Relaxed point defects in CaZnC2O6 (R-3)

Each is one defect in a periodic cell, named by the atoms that it adds and removes. Nearby atoms may have rearranged, and its site needn't be the most stable one. Unless it was free, the lattice is the bulk crystal's, which may come from another functional.

One interstitial Ca atom (C16Ca9O48Zn8, charge +2), loosely relaxed in r2SCAN:
81
Lattice="-4.8113 -8.3335 0 -9.6227 0 0 -4.8113 -2.7778 -10.6752" pbc="T T T"
Ca -14.414 -10.911 -10.568
Ca -16.678 -7.065 -10.565
Ca -12.214 -7.022 -10.572
O -13.186 -9.47 -9.315
O -16.043 -8.849 -9.317
O -11.125 -8.666 -9.305
O -14.069 -6.681 -9.314
O -9.015 -6.697 -9.261
O -10.916 -5.51 -9.27
O -6.181 -5.303 -9.295
O -8.94 -4.458 -9.268
O -11.567 -2.703 -9.298
C -16.862 -9.844 -9.237
C -11.914 -9.682 -9.242
O -8.505 -9.655 -9.193
C -9.624 -5.555 -9.22
C -14.528 -5.476 -9.237
O -13.737 -4.47 -9.195
O -6.635 -2.54 -9.203
Zn -14.432 -8.334 -8.138
Zn -9.613 -8.341 -7.995
Zn -12.048 -4.172 -7.997
Zn -7.209 -4.151 -7.995
O -14.864 -9.954 -6.978
O -12.819 -7.894 -6.975
O -15.622 -7.16 -6.979
C -7.274 -6.995 -6.881
C -12.044 -6.868 -6.882
C -9.553 -2.805 -6.885
O -8.031 -8.028 -6.756
O -10.773 -7.041 -6.826
O -7.756 -5.805 -6.823
O -12.566 -5.696 -6.761
O -10.338 -3.82 -6.827
O -8.278 -2.941 -6.765
O -10.223 -9.962 -6.676
O -5.508 -3.863 -6.653
O -13.147 -2.834 -6.654
C -4.814 -2.774 -6.739
Ca -16.505 -9.673 -5.426
Ca -12.237 -9.459 -5.428
Ca -14.568 -5.883 -5.433
Ca -9.616 -5.56 -5.432
Ca -4.808 -2.792 -4.167
C -14.433 -8.337 -4.063
O -5.984 -7.806 -4.137
O -13.387 -7.588 -4.141
O -9.496 -1.286 -4.134
O -10.633 -8.375 -3.976
O -6.679 -5.02 -3.977
O -11.577 -3.277 -3.969
O -8.577 -9.247 -3.949
C -9.354 -8.222 -3.915
O -13.337 -4.649 -3.938
C -12.064 -4.47 -3.911
C -7.456 -3.991 -3.915
O -6.96 -2.805 -3.945
O -8.834 -7.053 -3.834
O -11.298 -5.496 -3.834
O -8.728 -4.127 -3.836
Zn -11.877 -7.074 -2.738
Zn -7.19 -6.767 -2.732
Zn -9.801 -2.842 -2.734
O -12.654 -8.545 -1.594
O -5.519 -6.678 -1.598
O -10.704 -1.433 -1.594
C -9.625 -5.554 -1.482
O -10.376 -6.599 -1.437
O -8.344 -5.682 -1.439
C -4.832 -5.605 -1.429
O -5.522 -4.48 -1.353
O -10.156 -4.38 -1.441
C -2.355 -1.377 -1.43
C -7.255 -1.344 -1.429
O -7.781 -8.611 -1.327
O -13.198 -5.627 -1.31
O -2.979 -2.537 -1.343
O -7.9 -2.425 -1.319
O -5.938 -1.306 -1.346
Zn -4.813 -2.772 -1.089
Ca -14.434 -8.327 -0.024

One interstitial Ca atom (C16Ca9O48Zn8, charge +1, atomic moments summing to 0.6 μB), loosely relaxed in r2SCAN:
81
Lattice="-4.8113 -8.3335 0 -9.6227 0 0 -4.8113 -2.7778 -10.6752" pbc="T T T"
Ca -7.23 -7.004 -10.601
Ca -12.074 -6.907 -10.603
Ca -9.568 -2.761 -10.601
C -16.867 -9.772 -9.264
C -11.976 -9.721 -9.264
O -13.254 -9.575 -9.309
O -8.523 -9.621 -9.278
O -16.103 -8.737 -9.308
O -11.222 -8.679 -9.278
O -13.946 -6.685 -9.304
C -14.463 -5.506 -9.259
O -6.12 -5.378 -9.276
O -13.696 -4.473 -9.272
O -11.53 -2.613 -9.281
O -6.655 -2.571 -9.278
O -9.02 -6.695 -9.095
C -9.623 -5.557 -9.074
O -10.911 -5.511 -9.091
O -8.94 -4.465 -9.092
Zn -14.436 -8.331 -8.206
Zn -9.647 -8.34 -8.009
Zn -7.199 -4.18 -8.007
Zn -12.017 -4.143 -8.008
O -14.801 -9.916 -6.957
O -12.879 -7.857 -6.955
O -15.624 -7.219 -6.957
C -4.81 -2.78 -6.898
O -10.257 -9.99 -6.803
C -7.272 -7.027 -6.847
C -12.074 -6.856 -6.844
O -5.466 -3.891 -6.799
O -13.143 -2.792 -6.8
C -9.523 -2.78 -6.845
O -8.05 -8.044 -6.745
O -10.812 -7.084 -6.738
O -7.711 -5.821 -6.741
O -12.559 -5.67 -6.738
O -10.348 -3.761 -6.736
O -8.254 -2.95 -6.741
Ca -16.453 -9.681 -5.431
Ca -12.259 -9.409 -5.429
Ca -14.59 -5.914 -5.428
Ca -9.625 -5.555 -5.41
Ca -4.816 -2.785 -4.495
O -8.591 -9.227 -4.091
O -5.986 -7.806 -4.122
O -13.389 -7.585 -4.123
O -13.319 -4.625 -4.086
O -6.97 -2.825 -4.086
O -9.495 -1.284 -4.121
C -14.435 -8.336 -4.047
O -10.645 -8.385 -3.913
C -9.364 -8.215 -3.937
O -6.663 -5.025 -3.915
C -12.058 -4.455 -3.933
C -7.456 -4.002 -3.934
O -11.571 -3.256 -3.912
O -8.847 -7.045 -3.824
O -11.296 -5.482 -3.817
O -8.726 -4.144 -3.819
Zn -11.88 -7.052 -2.674
Zn -7.204 -6.768 -2.673
Zn -9.796 -2.857 -2.672
Zn -4.811 -2.777 -1.8
O -12.672 -8.598 -1.588
O -5.467 -6.677 -1.589
O -10.735 -1.397 -1.588
O -7.75 -8.448 -1.456
O -13.067 -5.735 -1.456
O -8.059 -2.488 -1.453
O -10.303 -6.656 -1.39
C -4.719 -5.652 -1.389
C -9.624 -5.558 -1.416
O -8.333 -5.599 -1.388
O -10.235 -4.421 -1.388
C -7.348 -1.427 -1.384
C -2.374 -1.26 -1.385
O -5.269 -4.529 -1.042
O -3.071 -2.294 -1.029
O -6.103 -1.514 -1.03
Ca -14.434 -8.334 -0.047

One interstitial Zn atom (C16Ca8O48Zn9, charge +2), loosely relaxed in r2SCAN:
81
Lattice="-4.8113 -8.3335 0 -9.6227 0 0 -4.8113 -2.7778 -10.6752" pbc="T T T"
Ca -9.619 -11.106 -10.662
Ca -14.392 -10.907 -10.61
Ca -16.701 -7.09 -10.607
Ca -12.22 -7.007 -10.609
O -8.485 -9.606 -9.269
O -11.194 -8.662 -9.292
O -9.035 -6.7 -9.31
C -9.629 -5.55 -9.273
O -10.92 -5.491 -9.318
O -6.156 -5.387 -9.271
O -13.72 -4.503 -9.252
O -8.926 -4.465 -9.309
O -11.533 -2.646 -9.287
O -6.665 -2.548 -9.252
C -16.839 -9.791 -9.234
C -11.962 -9.694 -9.229
O -13.24 -9.516 -9.23
O -16.03 -8.784 -9.239
O -14.008 -6.716 -9.229
C -14.499 -5.521 -9.223
Zn -14.425 -8.338 -8.034
Zn -9.631 -8.33 -8.041
Zn -12.034 -4.168 -8.038
Zn -7.213 -4.172 -8.039
O -14.833 -9.955 -6.818
O -10.219 -9.961 -6.767
O -8.062 -8.016 -6.787
O -12.827 -7.879 -6.822
O -15.628 -7.194 -6.815
O -10.756 -7.036 -6.821
C -7.282 -6.993 -6.837
C -12.027 -6.866 -6.84
O -7.747 -5.798 -6.812
O -12.54 -5.686 -6.786
O -5.506 -3.862 -6.752
O -10.353 -3.83 -6.818
O -8.279 -2.987 -6.779
O -13.14 -2.826 -6.772
C -9.556 -2.826 -6.837
C -4.809 -2.774 -6.803
Ca -16.648 -9.656 -5.463
Ca -12.188 -9.582 -5.473
Ca -14.483 -5.759 -5.466
Ca -9.615 -5.559 -5.419
Zn -4.812 -2.786 -4.082
O -10.845 -8.298 -3.966
O -6.643 -5.24 -3.956
O -3.696 -4.277 -4.045
O -11.39 -3.127 -3.955
O -6.666 -2.994 -4.027
O -4.079 -1.071 -4.036
C -14.439 -8.334 -3.893
C -9.572 -8.282 -3.946
O -6.092 -8.145 -3.934
O -13.634 -7.327 -3.943
O -8.894 -7.202 -3.88
O -11.409 -5.366 -3.885
C -12.008 -4.239 -3.948
O -8.57 -4.099 -3.872
C -7.295 -4.146 -3.938
O -9.157 -1.201 -3.934
Zn -12.035 -6.944 -2.709
Zn -7.222 -6.949 -2.694
Zn -9.625 -2.774 -2.689
O -12.65 -8.514 -1.514
O -5.549 -6.692 -1.512
O -10.447 -6.554 -1.451
C -9.628 -5.557 -1.489
C -4.871 -5.612 -1.458
O -10.676 -1.454 -1.501
C -7.236 -1.305 -1.452
O -7.788 -8.654 -1.434
O -8.355 -5.762 -1.444
O -13.221 -5.592 -1.447
O -5.553 -4.489 -1.374
O -10.083 -4.35 -1.442
Zn -4.814 -2.774 -1.354
O -2.961 -2.567 -1.36
O -7.858 -2.415 -1.433
C -2.328 -1.416 -1.445
O -5.923 -1.272 -1.37

One interstitial Zn atom (C16Ca8O48Zn9, charge +1, atomic moments summing to 0.7 μB), loosely relaxed in r2SCAN:
81
Lattice="-4.8113 -8.3335 0 -9.6227 0 0 -4.8113 -2.7778 -10.6752" pbc="T T T"
Ca -4.808 -2.776 -10.669
Ca -14.349 -10.947 -10.594
Ca -16.752 -7.11 -10.593
Ca -12.215 -6.948 -10.596
C -16.831 -9.781 -9.252
O -8.477 -9.581 -9.329
O -11.21 -8.658 -9.286
O -6.149 -5.39 -9.28
O -13.695 -4.533 -9.321
O -11.523 -2.632 -9.288
O -6.701 -2.548 -9.319
C -11.98 -9.686 -9.247
O -13.257 -9.509 -9.224
O -16.029 -8.772 -9.229
O -14.009 -6.731 -9.222
O -9.008 -6.684 -9.183
C -9.628 -5.551 -9.161
C -14.496 -5.536 -9.246
O -10.918 -5.524 -9.186
O -8.955 -4.45 -9.184
Zn -14.432 -8.337 -8.033
Zn -9.628 -8.332 -8.038
Zn -12.031 -4.166 -8.036
Zn -7.217 -4.168 -8.039
O -10.246 -9.979 -6.892
O -5.484 -3.88 -6.886
O -13.145 -2.803 -6.892
C -4.813 -2.777 -6.913
O -14.849 -9.941 -6.837
O -8.042 -8.012 -6.791
O -12.833 -7.896 -6.838
O -15.611 -7.177 -6.832
O -10.768 -7.073 -6.752
C -7.265 -6.99 -6.821
C -12.038 -6.881 -6.821
O -7.724 -5.79 -6.751
O -12.544 -5.701 -6.788
O -8.288 -2.965 -6.78
C -9.562 -2.807 -6.818
O -10.371 -3.803 -6.749
Ca -16.655 -9.718 -5.479
Ca -12.124 -9.572 -5.475
Ca -14.528 -5.715 -5.477
Ca -9.617 -5.554 -5.402
O -8.978 -9.358 -4.314
O -13.236 -4.219 -4.32
O -6.655 -3.093 -4.305
C -9.602 -8.261 -4.004
O -6.093 -8.15 -3.981
O -13.638 -7.32 -3.987
C -11.976 -4.222 -4.004
C -7.294 -4.181 -3.998
O -9.148 -1.198 -3.985
C -14.438 -8.333 -3.943
O -10.879 -8.284 -3.883
O -8.921 -7.185 -3.88
O -11.381 -5.349 -3.881
O -6.639 -5.278 -3.88
O -8.567 -4.134 -3.876
O -11.357 -3.106 -3.878
Zn -4.809 -2.783 -3.851
Zn -12.032 -6.944 -2.704
Zn -7.22 -6.946 -2.696
Zn -9.623 -2.777 -2.695
O -7.8 -8.615 -1.512
O -12.673 -8.539 -1.52
O -5.518 -6.707 -1.515
O -13.185 -5.605 -1.521
Zn -4.813 -2.779 -1.549
O -7.889 -2.448 -1.515
O -10.68 -1.422 -1.511
O -10.431 -6.566 -1.409
O -8.348 -5.748 -1.405
C -9.625 -5.558 -1.447
C -4.838 -5.631 -1.397
O -10.095 -4.356 -1.401
C -2.33 -1.377 -1.391
C -7.267 -1.332 -1.396
O -5.462 -4.534 -1.086
O -2.969 -2.465 -1.083
O -6.006 -1.337 -1.087

One interstitial C atom (C17Ca8O48Zn8, charge +4), loosely relaxed in r2SCAN:
81
Lattice="-4.8113 -8.3335 0 -9.6227 0 0 -4.8113 -2.7778 -10.6752" pbc="T T T"
Ca -14.44 -10.839 -10.556
Ca -16.595 -7.064 -10.558
Ca -12.268 -7.083 -10.556
Ca -4.826 -2.788 -10.479
O -13.181 -9.291 -9.439
O -15.923 -8.936 -9.424
O -14.238 -6.756 -9.436
C -16.803 -9.875 -9.257
C -11.931 -9.601 -9.265
O -11.085 -8.636 -9.274
O -8.955 -6.673 -9.283
O -10.914 -5.579 -9.296
C -9.62 -5.562 -9.253
C -14.582 -5.515 -9.273
O -6.216 -5.247 -9.297
O -8.989 -4.431 -9.294
O -11.563 -2.753 -9.271
O -8.426 -9.609 -9.201
O -13.707 -4.589 -9.22
O -6.747 -2.487 -9.217
Zn -14.441 -8.336 -8.054
Zn -9.558 -8.308 -8.032
Zn -12.028 -4.241 -8.036
Zn -7.281 -4.128 -8.035
O -15.007 -9.933 -6.871
O -12.768 -8.029 -6.871
O -7.941 -7.931 -6.897
O -15.538 -7.035 -6.88
C -11.991 -6.998 -6.858
C -7.198 -6.884 -6.859
O -12.52 -5.828 -6.913
O -8.406 -2.903 -6.911
C -9.684 -2.785 -6.859
O -10.105 -9.917 -6.677
O -10.722 -7.139 -6.706
O -7.714 -5.715 -6.716
O -10.435 -3.819 -6.713
O -5.603 -3.803 -6.686
O -13.15 -2.962 -6.68
C -4.808 -2.783 -6.724
Ca -7.18 -9.564 -5.523
Ca -14.303 -5.672 -5.533
Ca -9.627 -5.556 -5.481
Ca -7.373 -1.444 -5.525
O -8.841 -7.658 -4.137
O -11.838 -5.192 -4.131
O -8.18 -3.819 -4.14
C -9.764 -8.429 -3.977
C -7.05 -4.236 -3.98
C -12.059 -4.005 -3.977
O -10.966 -8.455 -3.893
C -14.436 -8.332 -3.854
O -6.097 -8.174 -3.887
O -13.657 -7.3 -3.883
O -6.441 -5.275 -3.901
O -4.089 -3.866 -3.913
O -11.46 -2.959 -3.9
O -6.092 -2.862 -3.91
C -4.801 -2.781 -3.913
O -4.225 -1.625 -3.91
O -9.121 -1.189 -3.893
Zn -7.108 -7.119 -2.491
Zn -12.234 -6.953 -2.486
Zn -9.532 -2.599 -2.503
O -10.365 -6.614 -1.789
O -8.336 -5.669 -1.799
C -9.623 -5.556 -1.818
O -10.169 -4.384 -1.797
O -7.874 -8.671 -1.431
O -12.701 -8.577 -1.406
O -5.473 -6.701 -1.398
C -4.857 -5.579 -1.367
O -13.199 -5.515 -1.422
O -7.804 -2.48 -1.44
O -10.712 -1.393 -1.414
C -2.368 -1.418 -1.38
C -7.223 -1.337 -1.377
O -5.564 -4.493 -1.271
O -2.957 -2.57 -1.282
O -5.931 -1.265 -1.269
Zn -4.817 -2.775 -1.13

One interstitial C atom (C17Ca8O48Zn8, charge +3, atomic moments summing to 0.7 μB), loosely relaxed in r2SCAN:
81
Lattice="-4.8113 -8.3335 0 -9.6227 0 0 -4.8113 -2.7778 -10.6752" pbc="T T T"
Ca -14.412 -10.881 -10.552
Ca -16.644 -7.073 -10.555
Ca -12.244 -7.047 -10.553
Ca -4.821 -2.782 -10.509
O -13.192 -9.312 -9.416
O -15.925 -8.914 -9.402
O -14.202 -6.756 -9.405
C -16.799 -9.86 -9.261
C -11.94 -9.616 -9.271
O -11.097 -8.646 -9.277
O -8.969 -6.676 -9.252
O -10.916 -5.568 -9.251
C -14.569 -5.52 -9.268
O -6.208 -5.275 -9.284
O -8.984 -4.437 -9.251
O -11.552 -2.736 -9.266
O -6.752 -2.503 -9.25
O -8.425 -9.596 -9.237
C -9.624 -5.56 -9.228
O -13.705 -4.582 -9.241
Zn -14.44 -8.334 -8.04
Zn -9.571 -8.295 -8.025
Zn -12.012 -4.232 -8.015
Zn -7.278 -4.149 -8.018
O -14.993 -9.94 -6.864
O -12.762 -8.017 -6.873
O -7.937 -7.961 -6.899
O -15.547 -7.043 -6.87
O -12.544 -5.814 -6.898
O -8.381 -2.893 -6.901
C -11.997 -6.976 -6.844
C -7.209 -6.905 -6.843
C -9.66 -2.789 -6.84
C -4.811 -2.781 -6.776
O -10.137 -9.928 -6.743
O -10.728 -7.107 -6.685
O -7.733 -5.741 -6.686
O -10.405 -3.823 -6.678
O -5.581 -3.819 -6.746
O -13.15 -2.93 -6.74
Ca -12.165 -9.746 -5.513
Ca -16.795 -9.595 -5.509
Ca -14.342 -5.66 -5.513
Ca -9.625 -5.559 -5.359
O -8.86 -7.672 -4.11
O -11.84 -5.167 -4.099
O -8.174 -3.831 -4.108
C -9.718 -8.56 -3.957
C -6.976 -4.133 -3.96
C -12.181 -3.979 -3.954
O -4.015 -3.848 -4.022
O -6.139 -2.933 -4.025
O -4.288 -1.556 -4.025
C -14.436 -8.333 -3.888
O -6.094 -8.166 -3.922
O -13.651 -7.308 -3.92
O -6.423 -5.234 -3.856
O -9.129 -1.192 -3.925
O -10.947 -8.493 -3.845
O -11.506 -2.949 -3.848
C -4.814 -2.779 -3.664
Zn -7.131 -7.058 -2.579
Zn -12.176 -6.96 -2.572
Zn -9.559 -2.648 -2.58
C -9.624 -5.557 -1.753
O -10.364 -6.615 -1.727
O -8.337 -5.668 -1.734
O -10.171 -4.386 -1.729
O -7.849 -8.653 -1.474
O -13.195 -5.544 -1.465
O -7.828 -2.471 -1.472
O -12.693 -8.562 -1.418
O -5.488 -6.708 -1.418
C -4.852 -5.599 -1.38
Zn -4.816 -2.778 -1.44
O -10.696 -1.402 -1.427
C -2.351 -1.403 -1.388
C -7.237 -1.334 -1.38
O -5.54 -4.505 -1.232
O -2.958 -2.542 -1.234
O -5.948 -1.287 -1.224

O in place of one Ca atom (C16Ca7O49Zn8, charge +2, atomic moments summing to 3.6 μB), loosely relaxed in r2SCAN:
80
Lattice="-4.8113 -8.3335 0 -9.6227 0 0 -4.8113 -2.7778 -10.6752" pbc="T T T"
Ca -12.07 -6.929 -10.637
O -9.289 -10.769 -9.987
O -8.66 -9.718 -9.527
C -16.758 -9.859 -9.4
O -11.519 -2.672 -9.41
O -13.325 -9.577 -9.265
O -16.262 -8.74 -9.312
O -13.996 -6.815 -9.276
O -8.863 -4.555 -9.252
C -12.036 -9.687 -9.192
O -11.296 -8.636 -9.191
O -9.058 -6.78 -9.194
C -14.457 -5.6 -9.184
C -9.606 -5.607 -9.182
O -10.89 -5.505 -9.169
O -6.103 -5.414 -9.209
O -6.717 -2.526 -9.177
O -13.624 -4.64 -9.139
Zn -7.198 -4.172 -7.983
Zn -14.375 -8.332 -7.941
Zn -9.734 -8.237 -7.891
Zn -12.032 -4.28 -7.924
O -15.021 -9.976 -6.913
O -13.127 -2.833 -6.913
C -9.64 -2.8 -6.857
O -10.155 -9.917 -6.811
O -7.979 -8.021 -6.839
O -15.569 -7.101 -6.815
C -7.229 -6.97 -6.831
O -7.749 -5.791 -6.762
O -10.372 -3.861 -6.807
O -8.359 -2.894 -6.787
C -4.79 -2.751 -6.847
O -12.756 -8.032 -6.721
C -12.057 -6.952 -6.699
O -10.77 -7.02 -6.651
O -12.636 -5.805 -6.687
O -5.528 -3.801 -6.749
Ca -16.811 -9.715 -5.39
Ca -4.903 -5.577 -5.328
Ca -9.58 -5.505 -5.304
Ca -7.193 -1.434 -5.33
O -6.084 -8.159 -3.985
O -9.102 -1.156 -3.972
C -14.425 -8.308 -3.924
C -9.601 -8.331 -3.882
O -10.882 -8.231 -3.895
O -13.666 -7.266 -3.908
O -8.867 -7.272 -3.891
O -11.468 -5.34 -3.865
O -6.695 -5.304 -3.856
C -12.028 -4.179 -3.886
O -3.689 -4.072 -3.916
O -8.497 -3.996 -3.875
O -11.29 -3.124 -3.937
O -4.24 -1.166 -3.921
C -7.217 -4.13 -3.828
O -6.459 -3.087 -3.835
Zn -12.015 -6.937 -2.683
Zn -7.194 -6.938 -2.684
Zn -9.623 -2.756 -2.686
Zn -4.784 -2.768 -2.693
O -12.582 -8.573 -1.585
O -10.733 -1.495 -1.566
O -7.726 -8.531 -1.527
O -5.515 -6.575 -1.546
C -9.628 -5.569 -1.453
C -4.789 -5.536 -1.48
O -7.952 -2.441 -1.465
O -3.14 -2.41 -1.471
C -7.226 -1.381 -1.501
C -2.365 -1.361 -1.542
O -10.362 -6.634 -1.413
O -8.342 -5.678 -1.427
O -13.129 -5.64 -1.442
O -10.173 -4.401 -1.449
O -5.337 -4.365 -1.4
O -5.938 -1.485 -1.419
Ca -2.393 -4.072 -0.004
Ca -4.67 -0.047 -0.034

O in place of one Ca atom (C16Ca7O49Zn8, charge -2), loosely relaxed in r2SCAN:
80
Lattice="-4.8113 -8.3335 0 -9.6227 0 0 -4.8113 -2.7778 -10.6752" pbc="T T T"
Ca -16.759 -6.927 -10.671
Ca -14.466 -11.076 -10.628
O -13.28 -9.54 -9.329
O -16.065 -8.72 -9.347
O -11.255 -8.609 -9.254
O -13.956 -6.712 -9.303
C -16.844 -9.76 -9.192
C -11.984 -9.684 -9.191
O -9.007 -6.655 -9.193
O -10.903 -5.469 -9.25
C -9.615 -5.518 -9.158
O -11.472 -2.6 -9.23
C -14.486 -5.525 -9.124
O -6.159 -5.463 -9.119
O -8.945 -4.422 -9.072
O -8.463 -9.645 -9.047
O -13.767 -4.503 -8.988
O -6.652 -2.485 -9.032
Zn -14.442 -8.321 -8.073
Zn -9.589 -8.338 -8.079
Zn -12.045 -4.156 -8.041
Zn -7.192 -4.117 -7.998
O -15.044 -9.927 -6.861
O -12.726 -8.033 -6.857
O -10.698 -7.088 -6.801
O -15.494 -7.003 -6.773
C -11.985 -6.98 -6.825
C -9.672 -2.755 -6.776
O -10.008 -9.873 -6.678
O -7.9 -7.945 -6.726
C -7.16 -6.893 -6.748
O -12.518 -5.813 -6.75
O -7.709 -5.725 -6.686
O -10.413 -3.812 -6.686
O -8.393 -2.854 -6.724
C -4.78 -2.757 -6.689
O -5.629 -3.725 -6.634
O -13.139 -3.005 -6.618
Ca -11.939 -9.707 -5.411
Ca -9.637 -5.596 -5.317
Ca -14.366 -5.469 -5.35
Ca -12.024 -1.39 -5.327
O -9.086 -1.147 -4.199
C -14.403 -8.306 -4.054
O -6.063 -8.167 -4.02
O -10.828 -8.148 -4.024
O -13.639 -7.267 -4.043
O -6.65 -5.306 -3.964
C -9.562 -8.317 -3.889
O -8.779 -7.285 -3.886
O -11.504 -5.293 -3.894
C -7.207 -4.156 -3.923
O -8.497 -4.055 -3.936
O -6.486 -3.082 -3.924
C -12.032 -4.115 -3.81
O -3.699 -4.003 -3.792
O -11.29 -3.066 -3.818
O -4.238 -1.169 -3.836
Zn -7.102 -6.999 -2.658
Zn -9.439 -2.683 -2.727
Zn -12.082 -6.915 -2.63
Zn -4.935 -2.781 -2.595
O -12.66 -8.604 -1.762
O -5.45 -6.632 -1.635
C -7.2 -1.339 -1.595
O -10.329 -6.639 -1.502
O -8.288 -5.718 -1.488
C -9.574 -5.589 -1.515
C -4.799 -5.563 -1.497
O -10.094 -4.416 -1.485
O -7.76 -2.505 -1.522
O -5.906 -1.315 -1.506
O -10.082 -1.248 -1.549
O -7.763 -8.578 -1.382
O -13.119 -5.578 -1.43
O -5.405 -4.411 -1.399
C -2.761 -1.474 -1.21
O -1.589 -2.043 -1.147
O -3.675 -2.345 -0.998
Ca -7.274 -4.182 -0.003

O in place of one Ca atom (C16Ca7O49Zn8, charge +1, atomic moments summing to 2.7 μB), loosely relaxed in r2SCAN:
80
Lattice="-4.8113 -8.3335 0 -9.6227 0 0 -4.8113 -2.7778 -10.6752" pbc="T T T"
Ca -12.047 -6.932 -10.652
O -9.233 -10.727 -10.037
O -8.61 -9.675 -9.526
C -16.765 -9.848 -9.388
O -11.507 -2.661 -9.388
O -13.328 -9.602 -9.272
O -16.234 -8.735 -9.298
O -13.977 -6.814 -9.279
C -12.036 -9.711 -9.192
O -11.302 -8.655 -9.197
O -9.068 -6.781 -9.186
C -14.454 -5.604 -9.186
C -9.612 -5.605 -9.177
O -10.896 -5.5 -9.168
O -6.107 -5.442 -9.211
O -8.861 -4.559 -9.246
O -6.704 -2.541 -9.157
O -13.644 -4.629 -9.13
Zn -14.388 -8.342 -7.972
Zn -7.192 -4.176 -7.985
Zn -9.745 -8.246 -7.894
Zn -12.039 -4.269 -7.936
O -15.023 -9.975 -6.901
O -13.128 -2.83 -6.906
O -10.158 -9.915 -6.8
O -7.978 -8.024 -6.84
O -15.569 -7.098 -6.822
C -7.23 -6.972 -6.832
O -7.755 -5.795 -6.762
O -10.373 -3.862 -6.8
O -8.359 -2.893 -6.781
C -9.64 -2.8 -6.848
C -4.792 -2.749 -6.838
O -12.762 -8.033 -6.741
C -12.064 -6.952 -6.713
O -10.776 -7.018 -6.66
O -12.643 -5.805 -6.696
O -5.528 -3.8 -6.735
Ca -16.818 -9.722 -5.367
Ca -4.898 -5.574 -5.312
Ca -9.594 -5.516 -5.279
Ca -7.191 -1.419 -5.32
O -6.085 -8.148 -4.002
O -9.119 -1.165 -3.991
C -14.428 -8.311 -3.943
C -9.594 -8.332 -3.889
O -10.875 -8.221 -3.911
O -13.655 -7.279 -3.936
O -8.85 -7.277 -3.905
O -11.484 -5.342 -3.88
O -6.704 -5.3 -3.873
C -12.032 -4.175 -3.892
O -3.695 -4.061 -3.926
O -8.505 -3.991 -3.885
O -11.287 -3.123 -3.936
O -4.239 -1.171 -3.915
C -7.225 -4.125 -3.841
O -6.468 -3.082 -3.844
Zn -12.03 -6.947 -2.672
Zn -7.182 -6.938 -2.674
Zn -4.791 -2.772 -2.676
Zn -9.617 -2.745 -2.672
O -12.568 -8.581 -1.581
O -5.516 -6.576 -1.555
O -10.732 -1.474 -1.573
O -7.733 -8.521 -1.512
C -4.787 -5.543 -1.48
O -7.958 -2.457 -1.456
O -3.137 -2.398 -1.451
C -7.229 -1.393 -1.493
C -2.363 -1.349 -1.531
O -10.357 -6.632 -1.408
O -8.343 -5.66 -1.433
O -13.123 -5.642 -1.439
C -9.63 -5.563 -1.448
O -10.185 -4.399 -1.443
O -5.319 -4.359 -1.388
O -5.937 -1.517 -1.397
Ca -2.414 -4.089 -0.016
Ca -4.695 -0.056 -0.034

O in place of one Ca atom (C16Ca7O49Zn8, charge -1, atomic moments summing to 0.9 μB), loosely relaxed in r2SCAN:
80
Lattice="-4.8113 -8.3335 0 -9.6227 0 0 -4.8113 -2.7778 -10.6752" pbc="T T T"
Ca -12.075 -6.961 -10.669
Ca -14.566 -10.957 -10.596
Ca -16.756 -7.058 -10.632
O -13.269 -9.541 -9.338
O -16.049 -8.823 -9.333
O -14.002 -6.783 -9.329
C -16.872 -9.83 -9.161
C -11.974 -9.702 -9.208
O -11.248 -8.626 -9.249
O -9.007 -6.671 -9.233
O -10.914 -5.507 -9.217
C -9.622 -5.536 -9.21
O -8.961 -4.428 -9.21
O -11.528 -2.68 -9.176
C -14.52 -5.59 -9.146
O -6.193 -5.514 -9.125
O -6.645 -2.51 -9.084
O -8.486 -9.665 -9.049
O -13.798 -4.566 -9.041
Zn -14.446 -8.35 -8.051
Zn -9.59 -8.347 -8.08
Zn -12.086 -4.223 -8.034
Zn -7.225 -4.122 -8.047
O -12.745 -8.06 -6.856
O -15.058 -9.929 -6.827
O -7.904 -7.945 -6.751
O -10.711 -7.153 -6.784
O -15.504 -6.996 -6.787
C -11.993 -7.018 -6.83
C -7.168 -6.888 -6.777
O -12.509 -5.841 -6.769
O -8.399 -2.855 -6.775
C -9.68 -2.76 -6.782
O -9.99 -9.886 -6.651
O -7.726 -5.723 -6.736
O -10.413 -3.819 -6.686
O -5.663 -3.734 -6.664
C -4.798 -2.783 -6.692
O -13.164 -3.07 -6.619
Ca -11.957 -9.72 -5.415
Ca -9.644 -5.614 -5.372
Ca -14.336 -5.461 -5.384
Ca -2.456 -1.39 -5.338
O -9.051 -1.147 -4.076
C -14.401 -8.304 -4.017
O -6.059 -8.177 -4.029
O -13.644 -7.26 -4.025
O -6.606 -5.308 -3.99
C -7.175 -4.162 -3.957
O -8.464 -4.073 -4.012
O -10.858 -8.174 -3.941
O -8.821 -7.274 -3.872
O -11.457 -5.239 -3.891
O -6.476 -3.08 -3.92
C -9.584 -8.32 -3.838
C -12.004 -4.078 -3.78
O -3.67 -3.977 -3.803
O -4.241 -1.161 -3.78
O -11.288 -3 -3.716
Zn -9.41 -2.765 -2.794
Zn -12.077 -6.919 -2.658
Zn -7.13 -6.904 -2.729
Zn -4.909 -2.799 -2.605
O -10.13 -1.013 -1.671
O -12.543 -8.554 -1.578
O -5.518 -6.62 -1.615
O -10.359 -6.527 -1.487
O -13.15 -5.623 -1.461
O -8.315 -5.629 -1.546
C -4.826 -5.568 -1.505
C -9.595 -5.489 -1.543
O -10.116 -4.306 -1.52
O -7.84 -2.467 -1.526
C -7.172 -1.352 -1.51
O -7.826 -8.537 -1.359
O -5.392 -4.395 -1.406
O -5.878 -1.448 -1.392
O -3.355 -2.431 -1.155
C -2.688 -1.378 -1.167
O -1.336 -1.709 -0.885
